Relaxed structures: Pnma Cr3C(001) on Fm-3m Cu(100)

2 cells of Cr3C(001) on 10 of Cu(100), with [100] along [011]; the film is strained by −2.7% and −3.8% in the plane and +4.4% along its normal. The learned potential PET-MAD placed the film on the substrate, for up to three pairs of terminations. DFT then relaxed up to 6 Å on each side of the interface, with the rest of the substrate held and the rest of the film rigid, and the same atoms of each slab alone.

The interface (24 C, 72 Cr and 70 Cu atoms), relaxed in r2SCAN+rVV10:
166
Lattice="5.0479 0 0 0 12.6197 0 0 0 40.32" pbc="T T F"
Cu 0 2.523 7.369
Cu 2.524 2.523 7.369
Cu 0 5.047 7.369
Cu 2.524 5.047 7.369
Cu 0 7.571 7.369
Cu 2.524 7.571 7.369
Cu 0 10.095 7.369
Cu 2.524 10.095 7.369
Cu 0 12.618 7.369
Cu 2.524 12.618 7.369
Cu 1.261 1.261 9.086
Cu 3.785 1.261 9.086
Cu 1.261 3.784 9.086
Cu 3.785 3.784 9.086
Cu 1.261 6.308 9.086
Cu 3.785 6.308 9.086
Cu 1.261 8.832 9.086
Cu 3.785 8.832 9.086
Cu 1.261 11.356 9.086
Cu 3.785 11.356 9.086
Cu 0.001 0.001 10.864
Cu 2.525 0.001 10.864
Cu 0.001 2.525 10.864
Cu 2.525 2.525 10.864
Cu 0.001 5.049 10.864
Cu 2.525 5.049 10.864
Cu 0.001 7.573 10.864
Cu 2.525 7.573 10.864
Cu 0.001 10.097 10.864
Cu 2.525 10.097 10.864
Cu 1.262 1.262 12.618
Cu 3.786 1.262 12.618
Cu 1.262 3.786 12.618
Cu 3.786 3.786 12.618
Cu 1.262 6.31 12.618
Cu 3.786 6.31 12.618
Cu 1.262 8.834 12.618
Cu 3.786 8.834 12.618
Cu 1.262 11.358 12.618
Cu 3.786 11.358 12.618
Cu 2.508 0.001 14.434
Cu 5.031 0.001 14.386
Cu 2.517 2.51 14.409
Cu 5.046 2.514 14.37
Cu 0.019 5.046 14.36
Cu 2.552 5.041 14.388
Cu 0.02 7.576 14.36
Cu 2.553 7.58 14.388
Cu 2.518 10.111 14.408
Cu 5.047 10.108 14.37
Cu 1.236 3.804 16.124
Cu 3.837 3.767 16.144
Cu 1.308 6.312 16.122
Cu 3.9 6.311 16.119
Cu 1.238 8.82 16.123
Cu 3.839 8.857 16.143
Cu 1.181 1.261 16.192
Cu 3.807 1.28 16.181
Cu 3.808 11.343 16.18
Cu 1.181 11.361 16.191
Cu 2.546 0 17.764
Cu 2.407 2.571 17.843
Cu 2.638 5.047 17.777
Cu 2.642 7.577 17.776
Cu 2.408 10.051 17.843
Cu 0.141 5.085 18.037
Cu 0.143 7.548 18.037
Cu 4.994 2.591 18.085
Cu 4.994 10.04 18.084
Cu 4.956 0.006 18.319
Cr 1.891 6.317 19.685
Cr 3.651 4.088 19.815
Cr 3.651 8.548 19.813
Cr 1.795 0.01 19.926
Cr 3.361 1.736 19.861
Cr 3.36 10.903 19.858
Cr 4.208 6.319 20.288
Cr 0.656 1.95 20.542
Cr 0.852 4.378 20.465
Cr 0.852 8.26 20.464
Cr 0.656 10.688 20.539
Cr 4.231 0.008 20.945
C 2.33 3.094 20.993
C 2.331 9.543 20.991
C 0.945 6.32 21.411
C 1.03 0.01 21.752
Cr 2.601 5.125 21.938
Cr 2.602 7.515 21.937
Cr 4.104 3.17 22.006
Cr 4.105 9.47 22.004
Cr 2.508 1.281 22.108
Cr 2.508 11.357 22.107
Cr 0.046 5.13 22.785
Cr 0.046 7.51 22.785
Cr 1.569 3.237 22.866
Cr 1.569 9.401 22.865
Cr 0.049 1.266 22.954
Cr 0.05 11.373 22.953
C 3.551 0.01 23.299
C 3.519 6.32 23.309
C 4.867 3.197 23.88
C 4.867 9.443 23.879
Cr 1.795 0.009 24.334
Cr 3.305 4.399 24.333
Cr 1.788 6.32 24.322
Cr 3.306 8.241 24.333
Cr 3.305 1.975 24.372
Cr 3.305 10.664 24.372
Cr 4.324 0.009 25.185
Cr 0.788 1.966 25.184
Cr 0.788 4.363 25.184
Cr 4.324 6.319 25.185
Cr 0.788 8.276 25.184
Cr 0.788 10.673 25.184
C 2.351 3.166 25.665
C 2.351 9.476 25.665
C 1.01 0.011 26.198
C 1.01 6.321 26.198
Cr 2.571 1.208 26.679
Cr 4.084 3.165 26.679
Cr 2.571 5.121 26.68
Cr 2.571 7.518 26.679
Cr 4.084 9.475 26.679
Cr 2.571 11.431 26.68
Cr 0.047 1.207 27.517
Cr 1.559 3.164 27.519
Cr 0.049 5.123 27.518
Cr 0.047 7.516 27.517
Cr 1.559 9.473 27.519
Cr 0.049 11.433 27.518
C 3.537 0.011 28.037
C 3.537 6.321 28.037
C 4.875 3.166 28.524
C 4.875 9.475 28.524
Cr 1.805 0.009 29.043
Cr 3.3 1.949 28.973
Cr 3.299 4.382 28.974
Cr 1.805 6.319 29.043
Cr 3.3 8.259 28.973
Cr 3.299 10.692 28.974
Cr 4.346 0.011 29.942
Cr 0.758 1.946 29.852
Cr 0.756 4.385 29.852
Cr 4.346 6.321 29.942
Cr 0.758 8.255 29.852
Cr 0.756 10.695 29.852
C 2.355 3.164 30.255
C 2.355 9.474 30.255
C 1.05 0.011 30.963
C 1.05 6.321 30.963
Cr 2.568 1.277 31.291
Cr 4.087 3.164 31.302
Cr 2.568 5.053 31.292
Cr 2.568 7.587 31.291
Cr 4.087 9.474 31.302
Cr 2.568 11.363 31.292
Cr 1.609 3.167 32.089
Cr 1.609 9.477 32.089
C 3.682 0.01 32.18
Cr 5.045 1.334 32.189
Cr 5.044 4.996 32.186
C 3.682 6.319 32.18
Cr 5.045 7.643 32.189
Cr 5.044 11.306 32.186
C 5.023 3.165 32.987
C 5.023 9.475 32.987

The strained slab of Pnma Cr3C(001) alone (24 C and 72 Cr atoms), relaxed in r2SCAN+rVV10:
96
Lattice="5.0479 0 0 0 12.6197 0 0 0 26.88" pbc="T T F"
Cr 1.868 6.325 6.821
Cr 1.78 0.013 6.872
Cr 3.38 1.828 6.904
Cr 3.377 10.821 6.902
Cr 3.702 4.237 6.968
Cr 3.701 8.413 6.968
Cr 0.676 1.954 7.644
Cr 0.68 10.696 7.644
Cr 0.845 4.447 7.663
Cr 4.215 6.325 7.653
Cr 0.846 8.201 7.662
Cr 4.206 0.013 7.822
C 2.332 3.132 8.048
C 2.333 9.517 8.047
C 1.017 6.324 8.607
C 1.006 0.014 8.678
Cr 2.538 1.278 9.134
Cr 4.126 3.167 9.064
Cr 2.624 5.087 9.086
Cr 2.624 7.562 9.086
Cr 4.126 9.481 9.063
Cr 2.538 11.371 9.135
Cr 0.059 1.24 9.993
Cr 1.605 3.182 9.979
Cr 0.076 5.119 9.954
Cr 0.077 7.53 9.954
Cr 1.604 9.466 9.978
Cr 0.059 11.408 9.994
C 3.544 0.015 10.393
C 3.548 6.324 10.416
C 4.885 3.178 10.959
C 4.885 9.471 10.959
Cr 1.796 0.014 11.411
Cr 3.326 1.961 11.449
Cr 3.332 4.388 11.441
Cr 1.81 6.324 11.419
Cr 3.332 8.261 11.441
Cr 3.326 10.688 11.449
Cr 4.344 0.014 12.274
Cr 0.809 1.971 12.273
Cr 0.809 4.368 12.273
Cr 4.344 6.324 12.274
Cr 0.809 8.281 12.273
Cr 0.809 10.678 12.273
C 2.372 3.171 12.754
C 2.372 9.48 12.754
C 1.031 0.015 13.287
C 1.031 6.325 13.287
Cr 2.592 1.213 13.768
Cr 4.104 3.169 13.768
Cr 2.592 5.125 13.769
Cr 2.592 7.523 13.768
Cr 4.104 9.479 13.768
Cr 2.592 11.435 13.769
Cr 0.067 1.211 14.607
Cr 1.579 3.168 14.608
Cr 0.07 5.128 14.607
Cr 0.067 7.521 14.607
Cr 1.579 9.478 14.608
Cr 0.07 11.438 14.607
C 3.557 0.016 15.127
C 3.557 6.325 15.127
C 4.896 3.17 15.613
C 4.896 9.48 15.613
Cr 1.825 0.014 16.132
Cr 3.32 1.954 16.062
Cr 3.32 4.387 16.063
Cr 1.825 6.324 16.132
Cr 3.32 8.264 16.062
Cr 3.32 10.697 16.063
Cr 0.779 1.95 16.941
Cr 0.777 4.39 16.941
Cr 0.779 8.26 16.941
Cr 0.777 10.7 16.941
Cr 4.366 0.016 17.031
Cr 4.366 6.325 17.031
C 2.375 3.168 17.344
C 2.375 9.478 17.344
C 1.07 0.015 18.052
C 1.07 6.325 18.052
Cr 2.588 1.282 18.38
Cr 4.107 3.168 18.392
Cr 2.589 5.057 18.381
Cr 2.588 7.591 18.38
Cr 4.107 9.478 18.392
Cr 2.589 11.367 18.381
Cr 1.63 3.172 19.179
Cr 1.63 9.482 19.179
C 3.703 0.014 19.269
Cr 0.018 1.338 19.278
Cr 0.017 5 19.275
C 3.703 6.324 19.269
Cr 0.018 7.648 19.278
Cr 0.017 11.31 19.275
C 5.043 3.17 20.076
C 5.043 9.48 20.076

The interface (24 C, 72 Cr and 70 Cu atoms), relaxed in r2SCAN+rVV10:
166
Lattice="5.0479 0 0 0 12.6197 0 0 0 38.4" pbc="T T F"
Cu 0 2.523 6.754
Cu 2.524 2.523 6.754
Cu 0 5.047 6.754
Cu 2.524 5.047 6.754
Cu 0 7.571 6.754
Cu 2.524 7.571 6.754
Cu 0 10.095 6.754
Cu 2.524 10.095 6.754
Cu 0 12.618 6.754
Cu 2.524 12.618 6.754
Cu 1.261 1.261 8.472
Cu 3.785 1.261 8.472
Cu 1.261 3.784 8.472
Cu 3.785 3.784 8.472
Cu 1.261 6.308 8.472
Cu 3.785 6.308 8.472
Cu 1.261 8.832 8.472
Cu 3.785 8.832 8.472
Cu 1.261 11.356 8.472
Cu 3.785 11.356 8.472
Cu 0.001 0.001 10.25
Cu 2.525 0.001 10.25
Cu 0.001 2.525 10.25
Cu 2.525 2.525 10.25
Cu 0.001 5.049 10.25
Cu 2.525 5.049 10.25
Cu 0.001 7.573 10.25
Cu 2.525 7.573 10.25
Cu 0.001 10.097 10.25
Cu 2.525 10.097 10.25
Cu 1.262 1.262 12.004
Cu 3.786 1.262 12.004
Cu 1.262 3.786 12.004
Cu 3.786 3.786 12.004
Cu 1.262 6.31 12.004
Cu 3.786 6.31 12.004
Cu 1.262 8.834 12.004
Cu 3.786 8.834 12.004
Cu 1.262 11.358 12.004
Cu 3.786 11.358 12.004
Cu 2.516 7.572 13.743
Cu 0.011 0.002 13.8
Cu 2.525 0.004 13.765
Cu 0.011 2.522 13.8
Cu 2.525 2.521 13.765
Cu 2.521 5.044 13.752
Cu 5.045 5.043 13.796
Cu 5.029 7.572 13.782
Cu 2.521 10.099 13.752
Cu 5.045 10.101 13.796
Cu 3.76 1.262 15.538
Cu 3.751 3.798 15.545
Cu 1.282 6.322 15.511
Cu 3.717 6.308 15.538
Cu 1.282 8.822 15.511
Cu 3.717 8.836 15.537
Cu 3.751 11.346 15.545
Cu 1.305 1.262 15.602
Cu 1.323 3.779 15.551
Cu 1.323 11.365 15.551
Cu 0.052 5.098 17.145
Cu 0.052 10.046 17.145
Cu 5.019 2.567 17.217
Cu 4.93 7.572 17.236
Cu 5.019 12.576 17.216
Cu 2.422 7.572 17.36
Cu 2.602 2.572 17.478
Cu 2.603 12.572 17.478
Cu 2.556 5.046 17.584
Cu 2.555 10.099 17.584
C 2.338 1.263 19.092
Cr 0.859 6.286 19.245
Cr 0.859 8.86 19.245
Cr 4.44 4.343 19.266
C 2.248 7.573 19.321
Cr 4.44 10.804 19.265
Cr 0.915 0.004 19.399
Cr 0.916 2.523 19.399
Cr 3.38 0.026 20.114
Cr 3.38 2.501 20.114
Cr 1.81 4.434 20.143
Cr 3.4 6.288 20.058
Cr 3.4 8.859 20.058
Cr 1.81 10.712 20.142
C 4.883 7.574 20.485
C 4.903 1.264 20.559
C 3.624 4.408 21.096
C 3.623 10.739 21.095
Cr 1.654 7.573 21.424
Cr 1.65 1.263 21.545
Cr 0.142 3.204 21.603
Cr 0.143 5.644 21.568
Cr 0.143 9.503 21.567
Cr 0.142 11.942 21.602
Cr 4.176 1.263 22.423
Cr 2.667 3.204 22.413
Cr 2.663 5.641 22.395
Cr 4.174 7.573 22.368
Cr 2.663 9.505 22.395
Cr 2.666 11.942 22.413
C 1.106 4.429 22.873
C 1.106 10.718 22.873
C 2.422 1.263 23.414
C 2.428 7.573 23.358
Cr 0.871 0.051 23.887
Cr 0.871 2.476 23.887
Cr 4.398 4.428 23.864
Cr 0.871 6.373 23.865
Cr 0.871 8.774 23.865
Cr 4.398 10.719 23.864
Cr 3.398 0.065 24.715
Cr 3.398 2.462 24.716
Cr 1.885 4.418 24.717
Cr 3.398 6.375 24.715
Cr 3.398 8.772 24.716
Cr 1.885 10.727 24.717
C 4.961 1.264 25.197
C 4.961 7.574 25.197
C 3.62 4.419 25.73
C 3.62 10.729 25.73
Cr 1.646 1.263 26.21
Cr 0.133 3.219 26.212
Cr 0.133 5.617 26.211
Cr 1.646 7.573 26.21
Cr 0.133 9.529 26.212
Cr 0.133 11.927 26.211
Cr 4.15 1.265 27.04
Cr 4.15 7.575 27.04
Cr 2.668 3.223 27.078
Cr 2.668 5.615 27.078
Cr 2.668 9.533 27.078
Cr 2.668 11.925 27.078
C 1.105 4.42 27.569
C 1.105 10.73 27.569
C 2.429 1.265 28.057
C 2.429 7.575 28.057
Cr 0.851 0.062 28.522
Cr 0.853 2.468 28.525
Cr 0.851 6.372 28.522
Cr 0.853 8.778 28.525
Cr 4.427 4.419 28.577
Cr 4.427 10.729 28.577
Cr 3.379 0.062 29.384
Cr 3.377 2.468 29.385
Cr 3.379 6.372 29.384
Cr 3.377 8.778 29.385
Cr 1.897 4.422 29.475
Cr 1.897 10.732 29.475
C 4.976 1.264 29.862
C 4.976 7.574 29.862
C 3.693 4.42 30.45
C 3.693 10.73 30.45
Cr 1.688 1.261 30.855
Cr 0.142 3.132 30.863
Cr 0.144 5.704 30.863
Cr 1.688 7.571 30.855
Cr 0.142 9.442 30.863
Cr 0.144 12.014 30.863
Cr 2.659 3.106 31.59
Cr 2.662 5.723 31.594
Cr 2.659 9.416 31.59
Cr 2.662 12.032 31.594
Cr 4.072 1.263 31.666
C 1.274 4.416 31.671
Cr 4.072 7.573 31.666
C 1.274 10.726 31.671

The strained slab of Pnma Cr3C(001) alone (24 C and 72 Cr atoms), relaxed in r2SCAN+rVV10:
96
Lattice="5.0479 0 0 0 12.6197 0 0 0 25.6" pbc="T T F"
C 2.226 1.262 6.555
Cr 4.408 4.417 6.65
C 2.226 7.572 6.555
Cr 4.408 10.727 6.65
Cr 0.856 2.58 6.689
Cr 0.856 6.255 6.689
Cr 0.856 8.889 6.689
Cr 0.856 12.565 6.689
Cr 3.35 2.527 7.427
Cr 3.35 6.308 7.427
Cr 3.35 8.837 7.427
Cr 3.35 12.617 7.427
Cr 1.78 4.418 7.561
Cr 1.78 10.727 7.561
C 4.849 1.262 7.831
C 4.849 7.572 7.831
C 3.616 4.417 8.464
C 3.616 10.727 8.464
Cr 1.621 1.262 8.801
Cr 1.621 7.572 8.801
Cr 0.137 3.176 8.925
Cr 0.137 5.659 8.925
Cr 0.137 9.486 8.925
Cr 0.137 11.969 8.925
Cr 4.154 1.262 9.726
Cr 4.154 7.572 9.726
Cr 2.663 3.191 9.77
Cr 2.663 5.644 9.77
Cr 2.663 9.501 9.77
Cr 2.663 11.954 9.77
C 1.099 4.418 10.205
C 1.099 10.727 10.205
C 2.404 1.262 10.72
C 2.404 7.572 10.72
Cr 0.855 0.056 11.22
Cr 0.854 2.469 11.219
Cr 4.388 4.417 11.208
Cr 0.855 6.366 11.22
Cr 0.854 8.779 11.219
Cr 4.388 10.727 11.208
Cr 3.384 0.064 12.057
Cr 3.384 2.461 12.057
Cr 1.872 4.417 12.058
Cr 3.384 6.374 12.057
Cr 3.384 8.771 12.057
Cr 1.872 10.726 12.058
C 4.947 1.264 12.538
C 4.947 7.573 12.538
C 3.607 4.418 13.071
C 3.607 10.728 13.071
Cr 1.632 1.262 13.552
Cr 0.119 3.218 13.553
Cr 0.119 5.616 13.552
Cr 1.632 7.572 13.552
Cr 0.119 9.528 13.553
Cr 0.119 11.926 13.552
Cr 4.136 1.264 14.381
Cr 2.654 3.222 14.419
Cr 2.654 5.615 14.42
Cr 4.136 7.574 14.381
Cr 2.654 9.532 14.419
Cr 2.654 11.925 14.42
C 1.091 4.42 14.911
C 1.091 10.729 14.911
C 2.415 1.264 15.399
C 2.415 7.574 15.399
Cr 0.838 0.061 15.864
Cr 0.839 2.467 15.867
Cr 4.413 4.418 15.918
Cr 0.838 6.371 15.864
Cr 0.839 8.777 15.867
Cr 4.413 10.728 15.918
Cr 3.365 0.061 16.726
Cr 3.363 2.467 16.727
Cr 3.365 6.371 16.726
Cr 3.363 8.777 16.727
Cr 1.883 4.421 16.817
Cr 1.883 10.731 16.817
C 4.962 1.263 17.204
C 4.962 7.573 17.204
C 3.679 4.419 17.791
C 3.679 10.729 17.791
Cr 1.675 1.26 18.197
Cr 0.128 3.131 18.205
Cr 0.13 5.703 18.205
Cr 1.675 7.57 18.197
Cr 0.128 9.441 18.205
Cr 0.13 12.013 18.205
Cr 2.646 3.105 18.932
Cr 2.648 5.722 18.936
Cr 2.646 9.415 18.932
Cr 2.648 12.031 18.936
Cr 4.058 1.262 19.007
C 1.261 4.415 19.013
Cr 4.058 7.572 19.007
C 1.261 10.725 19.013

The interface (24 C, 72 Cr and 70 Cu atoms), relaxed in r2SCAN+rVV10:
166
Lattice="5.0479 0 0 0 12.6197 0 0 0 38.4" pbc="T T F"
Cu 0 2.523 6.699
Cu 2.524 2.523 6.699
Cu 0 5.047 6.699
Cu 2.524 5.047 6.699
Cu 0 7.571 6.699
Cu 2.524 7.571 6.699
Cu 0 10.095 6.699
Cu 2.524 10.095 6.699
Cu 0 12.618 6.699
Cu 2.524 12.618 6.699
Cu 1.261 1.261 8.416
Cu 3.785 1.261 8.416
Cu 1.261 3.784 8.416
Cu 3.785 3.784 8.416
Cu 1.261 6.308 8.416
Cu 3.785 6.308 8.416
Cu 1.261 8.832 8.416
Cu 3.785 8.832 8.416
Cu 1.261 11.356 8.416
Cu 3.785 11.356 8.416
Cu 0.001 0.001 10.194
Cu 2.525 0.001 10.194
Cu 0.001 2.525 10.194
Cu 2.525 2.525 10.194
Cu 0.001 5.049 10.194
Cu 2.525 5.049 10.194
Cu 0.001 7.573 10.194
Cu 2.525 7.573 10.194
Cu 0.001 10.097 10.194
Cu 2.525 10.097 10.194
Cu 1.262 1.262 11.948
Cu 3.786 1.262 11.948
Cu 1.262 3.786 11.948
Cu 3.786 3.786 11.948
Cu 1.262 6.31 11.948
Cu 3.786 6.31 11.948
Cu 1.262 8.834 11.948
Cu 3.786 8.834 11.948
Cu 1.262 11.358 11.948
Cu 3.786 11.358 11.948
Cu 2.518 2.513 13.69
Cu 5.037 2.517 13.741
Cu 2.506 5.049 13.674
Cu 5.02 5.048 13.706
Cu 2.517 7.584 13.689
Cu 5.037 7.581 13.741
Cu 2.537 10.111 13.723
Cu 2.537 12.605 13.723
Cu 0.013 10.106 13.752
Cu 0.013 12.61 13.752
Cu 1.264 3.817 15.44
Cu 1.264 6.281 15.44
Cu 1.321 1.267 15.477
Cu 3.752 1.254 15.498
Cu 3.696 3.798 15.462
Cu 3.695 6.3 15.462
Cu 1.322 8.831 15.477
Cu 3.753 8.845 15.498
Cu 1.325 11.359 15.562
Cu 3.794 11.359 15.559
Cu 5.036 2.633 17.053
Cu 5.036 7.465 17.054
Cu 0.02 0.056 17.218
Cu 4.867 5.049 17.228
Cu 0.021 10.043 17.218
Cu 2.37 5.051 17.32
Cu 2.632 0.057 17.486
Cu 2.618 2.554 17.509
Cu 2.618 7.549 17.509
Cu 2.633 10.046 17.487
C 1.045 1.674 18.386
C 1.044 8.428 18.385
C 2.443 11.362 19.07
Cr 0.931 3.748 19.217
Cr 0.931 6.356 19.216
Cr 4.421 1.818 19.342
C 2.305 5.052 19.316
Cr 4.421 8.287 19.342
Cr 1.01 10.141 19.454
Cr 1.01 12.583 19.455
Cr 3.465 3.772 20.086
Cr 3.465 6.332 20.086
Cr 1.882 1.925 20.184
Cr 1.881 8.18 20.184
Cr 3.433 10.13 20.179
Cr 3.433 12.594 20.179
C 4.961 5.053 20.471
C 4.963 11.362 20.624
C 3.658 1.894 21.181
C 3.656 8.211 21.18
Cr 1.717 5.052 21.443
Cr 0.204 3.128 21.597
Cr 0.203 6.977 21.597
Cr 1.703 11.362 21.632
Cr 0.185 0.678 21.656
Cr 0.185 9.426 21.656
Cr 4.231 5.052 22.377
Cr 2.712 0.683 22.486
Cr 2.709 3.132 22.452
Cr 2.709 6.972 22.451
Cr 2.712 9.422 22.487
Cr 4.232 11.362 22.488
C 1.155 1.913 22.913
C 1.155 8.192 22.913
C 2.487 5.052 23.394
C 2.468 11.362 23.485
Cr 4.454 1.915 23.919
Cr 0.921 3.854 23.909
Cr 0.92 6.251 23.908
Cr 4.454 8.189 23.919
Cr 0.917 10.144 23.946
Cr 0.917 12.581 23.945
Cr 1.936 1.897 24.766
Cr 3.449 3.854 24.765
Cr 3.448 6.251 24.765
Cr 1.936 8.207 24.766
Cr 3.449 10.164 24.765
Cr 3.448 12.561 24.765
C 5.011 5.053 25.246
C 5.011 11.363 25.246
C 3.671 1.898 25.779
C 3.671 8.208 25.779
Cr 0.183 0.698 26.261
Cr 0.184 3.096 26.26
Cr 1.696 5.052 26.26
Cr 0.183 7.008 26.261
Cr 0.184 9.406 26.26
Cr 1.696 11.362 26.26
Cr 2.724 0.691 27.119
Cr 2.724 3.106 27.12
Cr 4.202 5.054 27.098
Cr 2.724 7.001 27.119
Cr 2.724 9.416 27.12
Cr 4.202 11.364 27.098
C 1.153 1.9 27.592
C 1.153 8.209 27.592
C 2.497 5.053 28.132
C 2.497 11.363 28.132
Cr 4.47 1.897 28.597
Cr 0.905 3.856 28.584
Cr 0.905 6.251 28.585
Cr 4.47 8.207 28.597
Cr 0.905 10.166 28.584
Cr 0.905 12.561 28.585
Cr 1.969 1.899 29.441
Cr 1.969 8.209 29.441
Cr 3.44 3.834 29.48
Cr 3.44 6.273 29.479
Cr 3.44 10.144 29.48
Cr 3.44 12.583 29.479
C 5.035 5.053 29.946
C 5.035 11.363 29.946
C 3.724 1.9 30.482
C 3.724 8.209 30.482
Cr 0.262 0.673 30.88
Cr 0.26 3.124 30.881
Cr 0.262 6.983 30.88
Cr 0.26 9.434 30.881
Cr 1.723 5.052 31.004
Cr 1.723 11.362 31.004
Cr 2.566 0.67 31.618
Cr 2.559 3.119 31.62
Cr 2.566 6.98 31.618
Cr 2.559 9.429 31.62
Cr 4.12 5.055 31.712
Cr 4.12 11.365 31.712

The strained slab of Pnma Cr3C(001) alone (24 C and 72 Cr atoms), relaxed in r2SCAN+rVV10:
96
Lattice="5.0479 0 0 0 12.6197 0 0 0 26.88" pbc="T T F"
C 0.849 1.901 6.896
C 0.849 8.211 6.896
C 2.291 5.056 7.636
C 2.291 11.366 7.636
Cr 0.942 0.08 7.67
Cr 4.227 1.901 7.676
Cr 0.942 3.723 7.67
Cr 0.942 6.389 7.67
Cr 4.227 8.211 7.676
Cr 0.942 10.033 7.669
Cr 3.4 0.002 8.526
Cr 3.4 3.8 8.526
Cr 3.4 6.312 8.526
Cr 3.4 10.11 8.526
Cr 1.826 1.901 8.594
Cr 1.826 8.211 8.594
C 4.913 5.056 8.843
C 4.913 11.366 8.843
C 3.61 1.901 9.574
C 3.61 8.211 9.574
Cr 1.652 5.056 9.892
Cr 1.652 11.366 9.892
Cr 0.163 0.661 9.983
Cr 0.163 3.141 9.983
Cr 0.163 6.971 9.983
Cr 0.163 9.451 9.983
Cr 4.203 5.056 10.779
Cr 4.203 11.366 10.779
Cr 2.697 0.671 10.865
Cr 2.698 3.131 10.865
Cr 2.697 6.981 10.865
Cr 2.697 9.441 10.865
C 1.13 1.901 11.27
C 1.13 8.211 11.27
C 2.445 5.056 11.79
C 2.445 11.366 11.79
Cr 4.431 1.901 12.285
Cr 0.883 3.85 12.277
Cr 0.883 6.262 12.277
Cr 4.431 8.211 12.285
Cr 0.883 10.159 12.277
Cr 0.883 12.572 12.276
Cr 1.909 1.9 13.126
Cr 3.421 3.857 13.125
Cr 3.421 6.254 13.125
Cr 1.909 8.21 13.126
Cr 3.421 10.167 13.125
Cr 3.421 12.564 13.125
C 4.984 5.057 13.607
C 4.984 11.367 13.607
C 3.644 1.902 14.139
C 3.644 8.212 14.139
Cr 0.156 0.702 14.621
Cr 0.156 3.1 14.62
Cr 1.669 5.056 14.62
Cr 0.156 7.012 14.621
Cr 0.156 9.409 14.62
Cr 1.669 11.366 14.62
Cr 2.696 0.695 15.479
Cr 2.696 3.109 15.48
Cr 4.175 5.058 15.458
Cr 2.696 7.005 15.479
Cr 2.696 9.419 15.48
Cr 4.175 11.367 15.458
C 1.126 1.903 15.952
C 1.126 8.213 15.952
C 2.469 5.057 16.493
C 2.469 11.367 16.493
Cr 0.877 3.86 16.944
Cr 0.878 6.255 16.946
Cr 0.877 10.169 16.944
Cr 0.878 12.565 16.946
Cr 4.443 1.901 16.957
Cr 4.443 8.211 16.957
Cr 1.941 1.903 17.802
Cr 3.413 3.838 17.841
Cr 3.413 6.277 17.839
Cr 1.941 8.212 17.802
Cr 3.413 10.148 17.841
Cr 3.413 12.586 17.839
C 5.008 5.057 18.306
C 5.008 11.367 18.306
C 3.697 1.903 18.842
C 3.697 8.213 18.842
Cr 0.235 0.677 19.24
Cr 0.232 3.128 19.242
Cr 0.235 6.987 19.24
Cr 0.232 9.438 19.242
Cr 1.696 5.056 19.364
Cr 1.696 11.365 19.364
Cr 2.538 0.674 19.978
Cr 2.532 3.123 19.981
Cr 2.538 6.984 19.978
Cr 2.532 9.433 19.981
Cr 4.092 5.058 20.073
Cr 4.092 11.368 20.073
